Relaxed structures: amorphous Al65Zr24Si11 oxide

A learned potential made each cell by melting and quenching, and DFT then relaxed it at 0 K.

A cell of the glass, with its volume free (Al24O62Si4Zr9), relaxed in r2SCAN+rVV10:
99
Lattice="10.5163 0 0 0 10.5163 0 0 0 10.5163" pbc="T T T"
O 4.151 3.494 0.107
O 6.103 9.962 0.133
O 1.595 2.323 0.207
O 0.756 9.707 0.529
O 10.098 4.472 0.732
Al 5.82 6.306 0.685
Zr 6.064 3.352 0.85
O 3.673 8.486 0.943
Al 1.138 5.398 0.969
O 0.938 7.161 1.279
Al 5.206 9.123 1.341
O 8.663 1.324 1.356
O 8.493 9.11 1.488
O 2.649 0.663 1.65
O 8.64 6.148 1.743
Zr 2.916 2.646 1.779
O 6.148 7.675 1.813
O 5.337 5.113 1.923
Al 8.991 4.44 2.207
O 2.084 4.655 2.181
O 5.168 2.283 2.367
O 7.461 3.579 2.361
Zr 8.889 0.145 2.853
O 4.838 9.913 2.865
Al 3.021 10.054 2.925
Zr 7.944 7.598 2.987
Al 0.818 7.735 3.049
O 2.089 8.753 3.462
O 1.83 2.736 3.567
O 9.966 4.053 3.606
Al 5.738 5.26 3.614
Al 6.463 2.356 3.674
O 9.773 8.487 3.725
O 0.096 0.328 3.83
Al 1.294 4.482 3.842
O 7.268 9.579 3.791
O 0.915 6.297 4.01
O 8.124 1.815 4.138
O 7.089 6.263 4.077
Si 5.736 9.83 4.248
O 2.983 0.632 4.328
Al 1.328 1.368 4.6
O 5.919 3.732 4.597
O 4.364 5.744 4.588
O 5.629 0.852 4.868
Al 9.218 3.061 4.917
O 5.082 8.658 5.092
Al 10.425 9.569 5.22
O 1.916 4.721 5.538
O 0.148 2.335 5.618
Al 4.321 7.186 5.574
Al 4.003 1.007 5.686
Al 1.268 6.535 5.804
O 1.244 0.191 6.077
O 3.583 2.647 6.139
O 0.654 8.275 6.114
O 8.649 4.112 6.19
Zr 4.916 4.343 6.288
O 2.818 7.338 6.42
O 9.283 10.263 6.399
O 0.022 5.905 6.834
O 5.342 6.296 6.795
Al 2.251 3.652 6.866
O 3.758 10.365 6.98
O 7.063 8.89 7.096
Si 9.257 5.117 7.279
Zr 2.039 9.223 7.313
Zr 10.45 1.295 7.484
O 8.219 1.672 7.462
Al 7.881 10.355 7.478
O 6.126 3.46 7.598
O 3.469 4.533 7.837
O 8.081 6.103 7.929
O 6.056 0.741 7.982
O 1.207 2.907 7.992
Zr 6.434 7.388 8.016
Si 6.84 2.172 8.174
O 4.683 8.514 8.63
Al 4.671 10.321 8.593
O 1.042 10.51 8.6
O 9.661 4.501 8.792
O 1.909 7.973 9.326
O 8.379 10.238 9.272
O 9.944 2.003 9.424
O 3.414 0.218 9.645
Al 0.53 3.414 9.629
Al 3.47 4.748 9.567
O 7.136 2.306 9.797
O 1.745 4.906 9.931
O 9.847 7.592 9.862
Al 3.595 7.868 9.873
Zr 8.729 5.902 10.027
O 4.386 6.246 10.019
O 7.128 7.479 9.982
Al 8.602 1.276 10.161
Al 1.865 0.493 10.399
O 6.888 5.034 10.432
Si 0.693 8.226 10.458
Al 7.646 9.139 10.478

A cell of the glass, with its volume free (Al24O62Si4Zr9), relaxed in r2SCAN+rVV10:
99
Lattice="10.5641 0 0 0 10.5641 0 0 0 10.5641" pbc="T T T"
O 7.875 0.856 0.074
Al 0.868 2.29 0.197
O 6.578 3.665 0.229
O 4.141 7.447 0.203
Al 6.383 1.871 0.332
O 1.703 3.868 0.311
O 4.283 10.147 0.406
O 10.151 8.839 0.629
O 7.115 8.811 0.715
Si 4.322 5.942 0.791
Al 8.495 9.808 0.865
O 0.405 6.187 0.954
Al 9.275 5.325 1.315
O 0.254 1.189 1.357
Zr 5.298 8.836 1.45
O 5.691 5.69 1.55
Al 1.338 4.859 1.744
O 2.99 5.72 1.709
Al 0.039 7.616 1.912
O 5.945 2.171 1.986
O 10.339 3.986 1.997
Al 6.306 4.053 2.059
O 8.013 4.397 2.383
O 9.088 6.803 2.414
O 8.916 10.082 2.575
Al 10.241 0.693 2.882
O 4.045 7.894 2.914
O 5.903 10.242 2.887
O 3.305 1.041 2.971
Al 5.013 1.166 3.048
Al 2.72 6.64 3.212
O 1.273 7.848 3.18
Al 9.242 3.526 3.285
O 1.488 5.281 3.497
O 6.67 7.904 3.521
O 5.625 4.02 3.665
O 9.17 1.844 3.779
O 1.339 2.585 3.861
Al 8.093 6.921 3.863
O 1.004 0.061 3.952
Si 2.179 1.238 4.086
Zr 7.527 9.786 4.197
O 5.336 1.598 4.73
Al 1.129 4.09 4.694
O 3.667 6.174 4.652
Zr 5.006 7.803 4.779
O 8.846 8.26 4.801
O 9.877 4.059 4.936
Si 5.714 3.2 5.006
O 7.723 5.73 5.014
Zr 1.56 8.685 5.152
O 3.479 9.148 5.34
O 2.811 1.234 5.62
O 6.024 9.467 5.584
O 8.599 0.035 5.744
O 7.235 2.996 5.702
Zr 9.158 1.921 5.979
O 4.772 3.907 6.095
Al 8.927 5.177 6.08
O 1.995 4.054 6.176
O 1.835 6.953 6.29
Zr 4.618 0.169 6.448
Zr 3.556 5.462 6.522
O 0.469 9.446 6.496
O 5.159 6.824 6.637
O 9.848 6.538 6.693
Zr 9.199 8.577 6.854
O 0.27 1.91 6.952
O 5.616 1.533 7.362
Zr 2.148 2.133 7.421
Al 6.871 2.733 7.449
O 8.76 4.112 7.476
Al 0.815 6.58 7.73
O 7.491 8.457 7.704
O 8.196 1.655 7.883
O 3.297 0.481 7.97
Al 5.967 7.674 8.06
O 3.223 3.72 8.314
O 4.584 8.77 8.321
O 6.201 3.989 8.43
O 0.686 4.975 8.598
O 2.602 6.486 8.669
O 10.51 7.859 8.654
Al 9.715 4.228 8.948
O 9.959 10.304 9.18
Al 9.053 1.213 9.313
Al 4.732 3.48 9.265
O 6.268 6.511 9.295
Al 3.313 8.063 9.298
Al 2.301 4.823 9.456
O 2.017 1.581 9.64
O 10.01 2.65 9.7
Al 6.99 5.041 9.691
Si 0.323 9.062 9.681
Al 3.524 0.61 9.756
O 1.94 9.116 9.756
O 4.855 1.872 9.95
O 4.056 4.828 10.211
O 8.728 5.116 10.158

A cell of the glass, with its volume free (Al24O62Si4Zr9), relaxed in r2SCAN+rVV10:
99
Lattice="10.3789 0 0 0 10.3789 0 0 0 10.3789" pbc="T T T"
O 0.219 5.593 0.153
O 1.699 7.95 0.174
O 2.825 4.856 0.294
O 6.413 4.946 0.271
Al 4.528 5.388 0.427
Al 0.03 7.417 0.507
Al 5.829 0.463 0.924
O 4.443 7.115 0.902
O 2.81 2.177 1.027
O 10.085 1.457 1.105
Al 6.12 7.644 1.08
O 9.619 8.962 1.073
Al 2.802 8.245 1.577
O 9.08 4.146 1.702
Si 0.046 5.058 1.723
O 6.222 9.286 1.686
Al 2.871 3.812 1.824
O 4.667 4.3 1.894
Al 7.356 4.698 1.857
O 1.699 9.797 1.86
O 7.051 2.857 1.992
O 7.012 6.506 2.076
O 5.011 1.226 2.248
Al 8.772 2.203 2.21
Al 0.005 10.276 2.231
O 1.241 4.214 2.346
O 10.179 6.58 2.336
O 3.906 9.321 2.571
Zr 2.95 0.779 2.738
O 8.691 0.461 2.823
Al 5.394 2.849 2.797
O 2.26 7.056 2.79
O 3.436 2.922 3.37
Al 5.511 9.169 3.422
O 0.981 1.082 3.545
O 7.315 4.738 3.707
Al 0.725 7.391 3.81
O 10.249 8.98 3.819
O 4.941 7.44 3.929
O 7.291 8.499 3.852
O 9.082 2.687 4.03
Al 8.594 9.625 4.062
Zr 6.76 6.632 4.223
Al 3.288 6.957 4.242
O 6.01 2.518 4.479
Al 0.24 2.177 4.721
Al 7.576 3.308 4.704
O 3.298 0.74 4.785
O 5.682 10.22 4.806
Al 3.042 3.605 4.912
O 2.942 5.375 4.916
O 2.219 8.155 4.963
O 1.288 3.48 5.269
O 0.387 6.393 5.298
Al 4.91 1.377 5.469
Zr 1.695 10.013 5.518
O 8.299 10.123 5.691
O 5.855 5.532 5.874
O 8.2 6.584 5.937
Al 1.365 5.115 6.035
O 0.23 1.027 6.056
O 4.052 2.89 6.151
Al 6.643 9.81 6.326
O 7.958 3.932 6.352
Si 7.282 5.399 6.574
O 5.997 8.225 6.722
O 0.119 8.944 6.92
O 5.806 0.929 6.976
Al 9.39 0.162 7.116
Zr 9.909 7.056 7.238
O 2.569 10.052 7.209
O 2.588 4.748 7.357
O 10.285 4.846 7.435
O 8.708 1.811 7.546
Al 4.072 3.765 7.699
Al 9.302 3.422 7.984
O 7.702 9.921 7.999
O 1.342 6.841 8.095
O 7.209 5.744 8.167
O 5.729 3.301 8.29
Zr 5.363 7.42 8.343
Zr 6.944 1.572 8.51
Zr 1.836 8.869 8.618
O 3.744 8.323 8.769
O 3.144 2.883 8.932
O 4.831 5.386 8.906
O 10.02 0.03 8.959
O 0.332 2.97 9.11
Si 6.563 4.507 9.096
Zr 1.536 4.708 9.09
O 7.933 3.535 9.157
O 9.451 7.621 9.25
O 2.031 0.573 9.66
O 6.679 8.008 9.813
O 4.744 0.935 9.949
Al 0.402 1.349 9.873
Si 3.262 1.611 9.917
Zr 8.394 9.307 9.857
O 7.307 0.707 10.357

A cell of the glass, with its volume free (Al24O62Si4Zr9), relaxed in r2SCAN+rVV10:
99
Lattice="10.4883 0 0 0 10.4883 0 0 0 10.4883" pbc="T T T"
O 9.524 9.246 0.026
O 3.03 0.947 0.105
Al 1.352 1.453 0.061
Zr 4.81 1.892 0.054
Si 4.08 4.904 0.298
Al 8.267 7.995 0.288
O 6.5 0.92 0.481
O 0.976 3.034 0.552
O 2.678 5.584 0.775
O 5.353 5.744 0.847
Al 5.341 7.653 0.768
O 3.965 3.482 1.05
O 4.782 9.362 1.103
O 8.198 6.443 1.221
O 0.923 0.28 1.346
O 8.985 1.555 1.256
Al 9.706 3.395 1.284
O 10.386 5.136 1.386
Zr 2.769 9.76 1.391
O 7.6 9.204 1.611
Al 6.082 10.391 1.798
O 2.531 7.806 1.917
Zr 9.551 10.171 1.887
Zr 1.7 4.148 2.156
Al 9.603 6.385 2.348
O 4.858 1.389 2.41
Zr 6.763 5.438 2.439
O 10.356 8.013 2.426
O 6.021 7.376 2.485
O 8.184 3.928 2.554
O 0.097 3.059 2.915
Al 1.395 7.575 3.238
Al 7.122 8.545 3.345
O 2.827 10.376 3.389
O 6.004 9.927 3.489
Al 4.458 2.769 3.571
O 2.871 3.484 3.553
O 0.873 5.877 3.552
O 5.505 4.254 3.728
O 8.215 6.531 3.683
O 8.611 9.585 3.72
Al 9.098 3.067 3.818
Al 4.511 0.136 4.028
O 0.201 0.165 4.432
O 8.464 1.602 4.456
O 4.157 6.583 4.722
Si 9.122 0.171 4.826
O 1.833 8.341 4.789
Al 1.813 10.183 4.895
O 4.554 1.637 5.001
Al 0.186 5.434 5.09
O 6.984 8.135 5.09
O 9.553 4.082 5.202
Al 5.164 5.289 5.196
Si 7.927 6.793 5.441
Al 3.419 7.868 5.546
O 4.088 9.537 5.478
O 6.86 5.587 5.731
O 9.587 6.704 5.651
O 8.553 10.172 6.276
O 2.082 0.651 6.398
O 1.258 5.691 6.403
O 4.442 4.492 6.625
Al 7 9.079 6.609
Al 9.089 3.516 6.823
Zr 4.266 0.683 6.941
O 9.814 1.928 6.938
O 6.305 0.191 6.975
O 7.421 2.879 7.062
O 8.047 7.595 7.14
Al 7.985 1.112 7.314
O 3.289 7.378 7.262
Al 0.979 1.608 7.455
Zr 2.58 4.917 7.694
Zr 10.319 6.877 7.695
O 5.735 8.027 7.691
O 1.813 3.143 7.754
O 9.467 4.819 7.904
O 0.199 8.739 7.857
Zr 5.835 3.787 8.035
Si 4.207 8.206 8.319
O 3.896 9.775 8.339
O 4.613 2.08 8.365
Al 7.051 7.102 8.531
O 6.941 5.37 8.74
O 0.782 0.768 9.04
O 8.239 0.967 8.976
O 1.465 6.244 8.985
O 4.112 4.73 9.183
Al 8.605 5.084 9.437
O 8.945 6.866 9.382
Al 0.37 9.546 9.364
O 4.012 7.498 9.829
O 6.316 3.125 9.921
O 6.66 7.891 10.063
O 1.719 8.795 10.231
Al 7.843 1.963 10.306
O 8.744 3.591 10.293
Al 2.237 7.114 10.393

A cell of the glass, with its volume free (Al24O62Si4Zr9), relaxed in r2SCAN+rVV10:
99
Lattice="10.4848 0 0 0 10.4848 0 0 0 10.4848" pbc="T T T"
O 1.567 2.262 0.076
Al 7.478 3.808 0.148
Al 10.306 1.613 0.225
O 4.503 6.193 0.245
Al 6.127 6.799 0.199
Al 3.882 9.527 0.189
Al 5.278 1.686 0.443
O 10.074 5.724 0.427
O 9.821 10.37 0.512
Al 1.354 5.653 0.561
O 5.467 8.744 0.837
Si 6.785 9.821 0.838
O 6.507 0.824 1.31
O 2.247 6.881 1.407
Al 2.476 3.044 1.523
O 4.005 1.898 1.596
O 2.999 9.83 1.625
O 1.108 4.304 1.731
O 7.675 3.97 1.894
Al 3.844 6.096 1.894
O 6.354 6.513 1.946
O 10.222 2.02 2.007
O 7.67 9.108 2.047
Al 9.38 9.702 2.07
O 3.519 4.41 2.163
O 10.423 8.34 2.418
Zr 9.753 3.986 2.471
Zr 2.056 8.437 2.831
Al 3.504 0.68 3.039
O 2.263 2.243 3.099
O 3.989 7.441 3.084
Al 7.082 5.191 3.202
O 9.033 5.793 3.185
Zr 5.885 8.17 3.204
O 9.518 0.112 3.561
O 4.906 10.007 3.577
Al 9.876 7.2 3.721
O 2.002 10.259 3.816
O 5.325 4.688 3.901
Zr 0.633 1.406 3.998
Zr 3.547 3.756 4.201
O 1.095 7.103 4.177
O 10.265 3.274 4.321
O 6.79 6.657 4.287
O 4.077 1.512 4.732
O 7.514 4.147 4.74
O 2.832 5.443 4.959
O 9.05 8.061 5.031
O 6.765 9.086 5.066
O 7.343 1.209 5.349
Zr 8.768 10.099 5.419
Zr 5.526 0.244 5.5
O 1.903 2.737 5.647
Si 1.645 6.368 5.563
Al 7.43 7.493 5.666
Al 7.853 2.869 5.848
O 0.051 0.546 5.907
Zr 5.916 5.005 5.931
O 4.417 3.602 6.094
Al 0.43 3.68 6.111
O 0.464 5.413 6.069
O 5.387 7.047 6.277
O 1.98 7.595 6.525
Al 3.367 2.165 6.579
O 9.358 2.934 6.709
O 7.637 6.193 6.787
O 4.993 1.306 7.241
O 6.816 3.393 7.154
O 2.528 0.698 7.349
O 4.835 9.297 7.261
O 8.319 9.74 7.307
Al 0.813 0.396 7.505
Si 4.993 7.707 7.681
O 0.842 3.477 8.023
Al 5.362 3.116 8.148
O 0.599 9.239 8.149
Al 3.961 0.059 8.237
O 5.173 4.917 8.195
Al 1.955 8.006 8.242
O 3.623 7.039 8.311
O 3.559 2.842 8.38
Al 9.617 3.223 8.436
O 9.245 5.066 8.526
Al 7.637 6.205 8.5
O 10.212 1.153 8.77
O 6.162 7.411 8.853
Zr 9.216 9.576 9.034
O 8.931 7.446 9.106
Al 2.085 3.206 9.161
Al 3.919 5.549 9.209
O 1.048 6.755 9.21
O 2.994 9.217 9.205
Si 10.003 6.235 9.383
O 4.624 0.444 9.855
O 6.045 2.92 9.925
O 7.42 9.693 9.888
O 2.515 4.728 9.961
O 9.007 2.927 10.125
O 7.203 5.481 10.073

A cell of the glass, with its volume free (Al24O62Si4Zr9), relaxed in r2SCAN+rVV10:
99
Lattice="10.6387 0 0 0 10.6387 0 0 0 10.6387" pbc="T T T"
O 6.861 5.136 0.025
Zr 3.669 6.922 0.05
Al 3.373 3.869 0.121
Zr 0.65 7.894 0.065
O 9.905 4.699 0.266
O 9.121 7.784 0.436
Al 10.048 0.666 0.514
O 6.033 0.965 0.878
O 1.854 3.476 0.893
Si 4.542 1.459 1.03
O 4.215 5.117 1.005
Al 0.783 5.07 1.056
O 5.409 7.657 1.09
O 2.545 8.197 1.147
Al 7.082 10.265 1.12
O 3.393 0.376 1.218
O 7.711 3.257 1.574
O 0.619 9.993 1.618
O 8.762 10.623 1.613
O 0.34 6.692 1.738
Al 2.399 9.754 1.815
Zr 6.108 4.813 1.882
O 10.383 1.842 1.96
O 7.509 6.621 1.965
Al 9.283 6.972 2.038
O 4.413 2.684 2.096
Al 1.241 2.691 2.364
O 6.514 9.525 2.621
Al 8.73 2.31 2.652
O 0.641 4.303 2.807
Al 6.211 7.702 2.76
Al 9.932 9.968 2.843
O 5.257 6.227 3.164
O 9.445 8.367 3.265
O 2.603 9.676 3.52
O 2.207 1.787 3.613
O 7.702 1.333 3.724
O 6.336 4.011 3.743
O 9.366 5.916 3.67
Al 3.958 2.421 3.797
O 9.192 3.326 4.031
Si 10.223 4.573 4.034
Al 6.435 10.61 4.117
O 10.53 0.137 4.345
O 5.317 1.467 4.435
O 7.091 7.538 4.361
Al 1.68 0.255 4.452
Al 8.797 7.354 4.539
O 3.729 3.918 4.59
Al 6.796 2.628 4.737
O 3.399 7.168 4.749
Zr 5.006 5.336 4.928
Al 3.545 8.953 4.891
O 5.24 9.366 4.859
O 7.71 9.903 5.298
O 0.402 4.702 5.388
Al 6.589 8.553 5.759
O 2.533 10.2 5.824
Zr 9.163 0.706 6.043
O 6.364 4.094 6.165
O 8.928 7.066 6.232
O 7.404 1.837 6.25
Al 2.696 6.792 6.278
O 6.009 6.768 6.46
O 10.126 2.264 6.63
O 1.156 7.309 6.74
O 3.633 5.399 6.77
Al 0.239 3.816 6.893
O 3.627 8.183 7.03
Zr 7.697 5.451 7.238
O 0.162 10.134 7.198
Al 10.275 6.819 7.355
Al 6.405 2.71 7.451
O 1.832 3.563 7.54
O 6.199 9.085 7.471
O 4.454 2.91 7.592
Si 3.303 4.135 7.748
O 9.84 5.101 7.68
Al 5.164 7.685 7.722
Zr 2.14 9.489 7.773
O 8.52 10.392 7.999
O 7.456 3.75 8.424
O 3.187 0.27 8.548
O 6.034 1.163 8.464
Si 9.898 9.668 8.478
O 7.661 6.698 8.645
O 10.088 8.049 8.633
Al 6.862 10.241 8.602
Al 4.319 1.511 8.697
O 3.511 4.694 9.234
O 5.126 7.173 9.326
O 2.216 8.244 9.333
O 10.57 10.139 9.872
O 9.165 1.815 10.178
O 7.032 9.46 10.176
O 4.154 2.308 10.282
Zr 8.421 3.638 10.317
O 1.709 6.056 10.512
Zr 7.104 7.223 10.501
